Relaxed crystal structures

CaBi2SiO6 (P42/mcm), relaxed in r2SCAN:
{"group": "P4_2/mcm", "cell": {"a": 4.927, "c": 12.854}, "sites": [["Ca", "2b", 0, 0, 0.25], ["Bi", "4i", 0.2705, 0.2705, 0], ["Si", "2d", 0.5, 0.5, 0.25], ["O", "4j", 0.292, 0.292, 0.5], ["O", "8o", 0.3031, 0.3031, 0.1792]]}

CaBi2SiO6 (P21), relaxed in r2SCAN:
{"group": "P2_1", "cell": {"a": 7.306, "b": 5.683, "c": 6.953, "beta": 103.14}, "sites": [["Bi", "2a", 0.098, 0.2508, 0.8795], ["Ca", "2a", 0.4126, 0.7662, 0.1641], ["Bi", "2a", 0.7865, 0.75, 0.5979], ["Si", "2a", 0.7, 0.2829, 0.3235], ["O", "2a", 0.1467, 0.0146, 0.1534], ["O", "2a", 0.8241, -0.0171, 0.8514], ["O", "2a", 0.5757, 0.316, 0.4882], ["O", "2a", 0.6821, 0.017, 0.2316], ["O", "2a", 0.631, 0.4724, 0.1427], ["O", "2a", 0.9198, 0.3522, 0.4283]]}

CaBi2SiO6 (Cmc21), relaxed in r2SCAN:
{"group": "Cmc2_1", "cell": {"a": 9.083, "b": 11.389, "c": 5.567}, "sites": [["Ca", "4a", 0, 0.1071, 0.25], ["Bi", "8b", 0.299, 0.0996, 0.7861], ["Si", "4a", 0.5, 0.2081, 0.3062], ["O", "8b", 0.1675, -0.014, 0.0184], ["O", "4a", 0.5, 0.068, 0.3671], ["O", "4a", 0.5, 0.2384, 0.0234], ["O", "8b", 0.3573, 0.2683, 0.4458]]}

CaBi2SiO6 (Pnma), relaxed in r2SCAN:
{"group": "Pnma", "cell": {"a": 5.774, "b": 9.238, "c": 11.274}, "sites": [["Ca", "4c", 0.7061, 0.75, 0.8411], ["Bi", "8d", 0.1693, 0.0532, 0.8494], ["Si", "4c", 0.7157, 0.25, 0.9511], ["O", "8d", 0.4411, 0.9199, 0.7596], ["O", "4c", 0.791, 0.25, 0.8115], ["O", "4c", 0.4392, 0.25, 0.9748], ["O", "8d", 0.8442, 0.1083, 0.0092]]}

CaBi2SiO6 (Pna21), relaxed in r2SCAN:
{"group": "Pna2_1", "cell": {"a": 11.696, "b": 8.943, "c": 5.523}, "sites": [["Bi", "4a", 0.1, 1.0016, 0.2154], ["Ca", "4a", 0.1224, 0.2859, 0.7366], ["Bi", "4a", 0.0962, 0.6818, 0.75], ["Si", "4a", 0.1895, 0.4714, 0.2886], ["O", "4a", 0.9938, 0.1571, -0.0068], ["O", "4a", 0.9999, 0.8507, 0.9844], ["O", "4a", 0.0615, 0.4658, 0.4132], ["O", "4a", 0.1884, 0.4706, -0.0046], ["O", "4a", 0.2542, 0.3228, 0.4034], ["O", "4a", 0.253, 0.6186, 0.4023]]}

CaBi2SiO6 (Cc), relaxed in r2SCAN:
{"group": "Cc", "cell": {"a": 8.999, "b": 11.614, "c": 5.527, "beta": 92.05}, "sites": [["Bi", "4a", 0.005, 0.0968, 0.235], ["Ca", "4a", 0.3037, 0.1053, 0.7569], ["Bi", "4a", 0.6887, 0.1117, 0.7398], ["Si", "4a", 0.4863, 0.1881, 0.2939], ["O", "4a", 0.1457, 0.997, -0.0041], ["O", "4a", 0.8428, 0.985, 0.0087], ["O", "4a", 0.4719, 0.0594, 0.4092], ["O", "4a", 0.4865, 0.1982, 1.0022], ["O", "4a", 0.3424, 0.2588, 0.4021], ["O", "4a", 0.6404, 0.2427, 0.4224]]}

CaBi2SiO6 (C2/c), relaxed in r2SCAN:
{"group": "C2/c", "cell": {"a": 10.313, "b": 10.409, "c": 5.604, "beta": 88.74}, "sites": [["Ca", "4e", 0, 0.1135, 0.25], ["Bi", "8f", 0.267, 0.1033, 0.7608], ["Si", "4e", 0.5, 0.149, 0.25], ["O", "8f", 0.1469, 0.9988, 0.0142], ["O", "8f", 0.6175, 0.0585, 0.1349], ["O", "8f", 0.5576, 0.2343, 0.4649]]}

CaBi2SiO6 (P1), relaxed in r2SCAN:
{"group": "P1", "cell": {"a": 7.274, "b": 5.565, "c": 7.296, "alpha": 89.03, "beta": 103.11, "gamma": 89.12}, "sites": [["Ca", "1a", 0.107, 0.25, 0.893], ["Bi", "1a", 0.4119, 0.7694, 0.2051], ["Bi", "1a", 0.7965, 0.7815, 0.6146], ["Bi", "1a", 0.8959, 0.7564, 0.1], ["Ca", "1a", 0.5846, 0.2768, 0.8073], ["Bi", "1a", 0.1939, 0.2677, 0.4056], ["O", "1a", 0.1399, 0.0172, 0.1814], ["O", "1a", 0.1764, 0.5148, 0.1529], ["O", "1a", 0.8367, 0.0097, 0.8554], ["O", "1a", 0.8511, 0.5226, 0.8363], ["Si", "1a", 0.6929, 0.3112, 0.309], ["O", "1a", 0.5713, 0.3764, 0.4642], ["O", "1a", 0.7003, 0.0307, 0.257], ["O", "1a", 0.6025, 0.4692, 0.1136], ["O", "1a", 0.909, 0.4086, 0.3924], ["Si", "1a", 0.3091, 0.8001, 0.7194], ["O", "1a", 0.4641, 0.8908, 0.6038], ["O", "1a", 0.295, 0.511, 0.7429], ["O", "1a", 0.372, 0.9365, 0.9246], ["O", "1a", 0.1049, 0.9326, 0.6201]]}

CaBi2SiO6 (P-1), relaxed in r2SCAN:
{"group": "P-1", "cell": {"a": 7.796, "b": 5.582, "c": 6.977, "alpha": 85.47, "beta": 93.98, "gamma": 90.87}, "sites": [["Bi", "2i", 0.1195, 0.2811, 0.8925], ["Ca", "2i", 0.3806, 0.697, 0.1824], ["Bi", "2i", 0.8242, 0.8357, 0.6077], ["Si", "2i", 0.6128, 0.2193, 0.3022], ["O", "2i", 0.1553, -0.0116, 0.1359], ["O", "2i", 0.1091, 0.4564, 0.1559], ["O", "2i", 0.7322, 0.2151, 0.5051], ["O", "2i", 0.4187, 0.3058, 0.3479], ["O", "2i", 0.6638, 0.4322, 0.1396], ["O", "2i", 0.6114, -0.0422, 0.2192]]}

CaBi2SiO6 (P21/c), relaxed in r2SCAN:
{"group": "P2_1/n", "cell": {"a": 10.659, "b": 5.579, "c": 10.08, "beta": 83.9}, "sites": [["Bi", "4e", 0.1114, 0.2527, 0.0069], ["Ca", "4e", 0.1073, 0.6944, 0.2829], ["Bi", "4e", 0.1145, 0.8063, 0.7205], ["Si", "4e", 0.1529, 0.2299, 0.4588], ["O", "4e", 0.0004, 0.9876, 0.1393], ["O", "4e", 0.9803, 0.4655, 0.1396], ["O", "4e", 0.1041, 0.1645, 0.6137], ["O", "4e", 0.0289, 0.3114, 0.3844], ["O", "4e", 0.2362, 0.4722, 0.4397], ["O", "4e", 0.2269, 1.0064, 0.3795]]}

CaBi2SiO6 (P-1), relaxed in r2SCAN:
{"group": "P-1", "cell": {"a": 7.08, "b": 5.796, "c": 7.051, "alpha": 91.08, "beta": 92.56, "gamma": 88.17}, "sites": [["Ca", "2i", 0.1317, 0.2605, 0.9415], ["Bi", "2i", 0.3433, 0.7114, 0.2324], ["Bi", "2i", 0.8722, 0.763, 0.5805], ["Si", "2i", 0.639, 0.2147, 0.2531], ["O", "2i", 0.1136, 0.9912, 0.193], ["O", "2i", 0.086, 0.497, 0.2177], ["O", "2i", 0.7963, 0.2522, 0.4302], ["O", "2i", 0.4314, 0.3037, 0.325], ["O", "2i", 0.6924, 0.379, 0.0757], ["O", "2i", 0.6372, 0.9448, 0.1917]]}

CaBi2SiO6 (P21/c), relaxed in r2SCAN:
{"group": "P2_1/c", "cell": {"a": 7.079, "b": 5.779, "c": 14.15, "beta": 93.65}, "sites": [["Ca", "4e", 0.9401, 0.2565, 0.818], ["Bi", "4e", 0.2354, 0.7056, 0.9211], ["Bi", "4e", 0.5836, 0.7757, 0.1869], ["Si", "4e", 0.2509, 0.2199, 0.0696], ["O", "4e", 0.1926, 0.9831, 0.8084], ["O", "4e", 0.2136, 0.487, 0.7898], ["O", "4e", 0.4264, 0.2811, 0.1485], ["O", "4e", 0.3166, 0.3012, 0.9654], ["O", "4e", 0.0698, 0.3818, 0.0959], ["O", "4e", 0.1996, 0.9475, 0.0693]]}

CaBi2SiO6 (P21/c), relaxed in r2SCAN:
{"group": "P2_1/c", "cell": {"a": 10.734, "b": 5.79, "c": 14.027, "beta": 138.3}, "sites": [["Ca", "4e", 0.9526, 0.2715, 0.8013], ["Bi", "4e", 0.2477, 0.7266, 0.045], ["Bi", "4e", 0.589, 0.758, 0.9816], ["Si", "4e", 0.2298, 0.2123, 0.185], ["O", "4e", 0.1922, 0.9968, 0.9025], ["O", "4e", 0.2146, 0.5069, 0.8945], ["O", "4e", 0.407, 0.2788, 0.3574], ["O", "4e", 0.2802, 0.308, 0.1071], ["O", "4e", 0.0469, 0.3542, 0.1216], ["O", "4e", 0.192, 0.936, 0.1622]]}

SrBi2SiO6 (P21/c), relaxed in r2SCAN:
{"group": "P2_1/c", "cell": {"a": 7.284, "b": 5.988, "c": 14.075, "beta": 97.45}, "sites": [["Sr", "4e", 0.9511, 0.2724, 0.8335], ["Bi", "4e", 0.261, 0.7234, 0.9183], ["Bi", "4e", 0.5878, 0.7577, 0.1918], ["Si", "4e", 0.2272, 0.2167, 0.0665], ["O", "4e", 0.2078, 0.9943, 0.8076], ["O", "4e", 0.2246, 0.5062, 0.7851], ["O", "4e", 0.396, 0.2937, 0.151], ["O", "4e", 0.2702, 0.3249, 0.965], ["O", "4e", 0.0362, 0.3282, 0.097], ["O", "4e", 0.2144, 0.9475, 0.058]]}

SrBi2SiO6 (Cmc21), relaxed in r2SCAN:
{"group": "Cmc2_1", "cell": {"a": 9.116, "b": 11.433, "c": 5.801}, "sites": [["Sr", "4a", 0, 0.1163, 0.25], ["Bi", "8b", 0.3005, 0.0977, 0.7857], ["Si", "4a", 0.5, 0.199, 0.302], ["O", "8b", 0.1746, -0.0086, 0.0202], ["O", "4a", 0.5, 0.0606, 0.3772], ["O", "4a", 0.5, 0.2181, 0.0259], ["O", "8b", 0.3561, 0.2625, 0.423]]}

CaBi2SiO6 (P21/c), relaxed in r2SCAN+rVV10:
{"group": "P2_1/c", "cell": {"a": 6.996, "b": 5.756, "c": 14.113, "beta": 93.05}, "sites": [["Ca", "4e", 0.9401, 0.2549, 0.8165], ["Bi", "4e", 0.2361, 0.7039, 0.9217], ["Bi", "4e", 0.5774, 0.7778, 0.186], ["Si", "4e", 0.2544, 0.2211, 0.0696], ["O", "4e", 0.1948, 0.9817, 0.8089], ["O", "4e", 0.216, 0.4848, 0.7899], ["O", "4e", 0.4324, 0.2795, 0.1476], ["O", "4e", 0.3254, 0.2993, 0.9651], ["O", "4e", 0.0742, 0.3884, 0.0957], ["O", "4e", 0.199, 0.9491, 0.0697]]}

CaBi2SiO6 (Cmc21), relaxed in r2SCAN+rVV10:
{"group": "Cmc2_1", "cell": {"a": 9.027, "b": 11.347, "c": 5.546}, "sites": [["Ca", "4a", 0, 0.1067, 0.25], ["Bi", "8b", 0.3001, 0.0999, 0.786], ["Si", "4a", 0.5, 0.2079, 0.3078], ["O", "8b", 0.1674, -0.0141, 0.0184], ["O", "4a", 0.5, 0.067, 0.3675], ["O", "4a", 0.5, 0.2391, 0.0247], ["O", "8b", 0.3564, 0.2676, 0.4489]]}

CaBi2SiO6 (P21/m), relaxed in r2SCAN:
{"group": "P2_1/m", "cell": {"a": 6.862, "b": 5.734, "c": 7.318, "beta": 103.75}, "sites": [["Ca", "2e", 0.1422, 0.25, 0.4088], ["Bi", "2e", 0.1298, 0.25, 0.9089], ["Bi", "2e", 0.5977, 0.25, 0.778], ["Si", "2e", 0.6692, 0.25, 0.2999], ["O", "2e", 0.5093, 0.25, 0.432], ["O", "2e", 0.5459, 0.25, 0.0791], ["O", "4f", 0.1526, 0.5162, 0.1623], ["O", "4f", 0.1825, 0.5212, 0.6568]]}

CaBi2SiO6 (P212121), relaxed in r2SCAN:
{"group": "P2_12_12_1", "cell": {"a": 5.806, "b": 9.206, "c": 10.892}, "sites": [["Ca", "4a", 0.2465, 0.2235, 0.0956], ["Bi", "4a", 0.2134, 0.9376, 0.8821], ["Bi", "4a", 0.2166, 0.5309, 0.9129], ["Si", "4a", 0.2306, 0.7577, 0.1966], ["O", "4a", 0.0184, 0.9293, 0.4654], ["O", "4a", 0.0346, 0.2135, 0.2726], ["O", "4a", 0.0347, 0.5932, 0.5064], ["O", "4a", 0.0924, 0.3271, 0.7901], ["O", "4a", 0.2015, 0.2821, 0.5546], ["O", "4a", 0.2326, 0.0662, 0.7122]]}

CaBi2SiO6 (P212121), relaxed in r2SCAN+rVV10:
{"group": "P2_12_12_1", "cell": {"a": 5.798, "b": 9.104, "c": 10.787}, "sites": [["Ca", "4a", 0.2447, 0.2234, 0.0966], ["Bi", "4a", 0.2114, 0.9328, 0.8868], ["Bi", "4a", 0.2131, 0.5282, 0.9074], ["Si", "4a", 0.2291, 0.7647, 0.1943], ["O", "4a", 0.0192, 0.9301, 0.4653], ["O", "4a", 0.0368, 0.2204, 0.2767], ["O", "4a", 0.0373, 0.5929, 0.5046], ["O", "4a", 0.097, 0.3206, 0.7908], ["O", "4a", 0.1972, 0.2765, 0.5517], ["O", "4a", 0.2338, 0.0573, 0.7087]]}
